Relaxed structures: P-6m2 InSe(0001) on Fm-3m CaF2(111)

1 cell of InSe(0001) on 1 of CaF2(111), with [11-20] along [10-1]; the film is strained by −4.7% and −4.7% in the plane and +3.2% along its normal. The learned potential PET-MAD placed the film on the substrate, for up to three pairs of terminations. DFT then relaxed up to 6 Å on each side of the interface, with the rest of the substrate held and the rest of the film rigid, and the same atoms of each slab alone.

The strained slab of P-6m2 InSe(0001) alone (8 In and 8 Se atoms), relaxed in r2SCAN+rVV10:
16
Lattice="3.8374 0 0 -1.9187 3.3233 0 0 0 44.8" pbc="T T F"
Se 3.802 0.008 6.578
In -0.036 2.223 7.948
In -0.038 2.219 10.721
Se 3.799 0.004 12.088
Se -0.041 2.214 15.286
In 1.877 1.106 16.655
In 1.874 1.106 19.428
Se -0.045 2.214 20.798
Se 3.805 0.004 24
In -0.033 2.219 25.369
In -0.038 2.219 28.144
Se 3.799 0.004 29.514
Se -0.041 2.214 32.712
In 1.877 1.106 34.081
In 1.882 1.11 36.853
Se -0.036 2.216 38.222
